Relaxed crystal structures

TaTe2Br6 (P-1), relaxed in r2SCAN+rVV10:
{"group": "P-1", "cell": {"a": 6.737, "b": 7.039, "c": 12.539, "alpha": 85.46, "beta": 82.26, "gamma": 85.58}, "sites": [["Ta", "2i", 0.2064, 0.1753, 0.1816], ["Te", "2i", 0.2544, 0.6548, 0.5299], ["Te", "2i", 0.4307, 0.3457, 0.6297], ["Br", "2i", 0.0369, 0.4924, 0.2558], ["Br", "2i", 0.0924, 0.2531, 0.0061], ["Br", "2i", 0.1155, 0.9775, 0.7465], ["Br", "2i", 0.3032, 0.0936, 0.3781], ["Br", "2i", 0.3789, 0.8698, 0.1302], ["Br", "2i", 0.4857, 0.6483, 0.8634]]}

Hf2TeBr6 (P-1), relaxed in r2SCAN+rVV10:
{"group": "P-1", "cell": {"a": 10.135, "b": 10.109, "c": 6.474, "alpha": 94.02, "beta": 91.2, "gamma": 60.4}, "sites": [["Hf", "2i", 0.2445, 0.9225, -0.0025], ["Hf", "2i", 0.9119, 0.365, 0.0405], ["Te", "2i", 0.9776, 0.1212, 0.2683], ["Br", "2i", 0.3992, 0.9724, 0.2604], ["Br", "2i", 0.5516, 0.2537, 0.2542], ["Br", "2i", 0.6963, 0.5551, 0.2586], ["Br", "2i", 0.1084, 0.432, 0.2348], ["Br", "2i", 0.2613, 0.6931, 0.2173], ["Br", "2i", 0.8382, 0.8349, 0.212]]}

Hf2Br6Cl (C2/m), relaxed in r2SCAN+rVV10:
{"group": "C2/m", "cell": {"a": 6.499, "b": 26.215, "c": 6.299, "beta": 90.32}, "sites": [["Hf", "4g", 0, 0.0571, 0], ["Hf", "4g", 0.5, 0.1505, 0], ["Cl", "4i", 0.1609, 0, 0.2666], ["Br", "8j", 0.1772, 0.1349, 0.2399], ["Br", "8j", 0.6706, 0.0694, 0.2347], ["Br", "8j", 0.6603, 0.2108, 0.2505]]}

Hf2Br6Cl (C2), relaxed in r2SCAN+rVV10:
{"group": "C2", "cell": {"a": 12.387, "b": 7.479, "c": 12.451, "beta": 101.73}, "sites": [["Hf", "2a", 0, 0.285, 0], ["Hf", "2b", 0, 0.0156, 0.5], ["Hf", "4c", 0.0559, 0.9945, 0.2753], ["Br", "4c", 0.1592, 0.2461, 0.1769], ["Br", "4c", 0.9024, 0.0091, 0.0918], ["Br", "4c", 0.1609, 0.7474, 0.2094], ["Br", "4c", 0.8871, 0.5002, 0.0793], ["Br", "4c", 0.2048, 0.0208, 0.4613], ["Br", "4c", 0.9522, 0.2713, 0.3513], ["Cl", "4c", 0.9372, 0.7839, 0.3544]]}
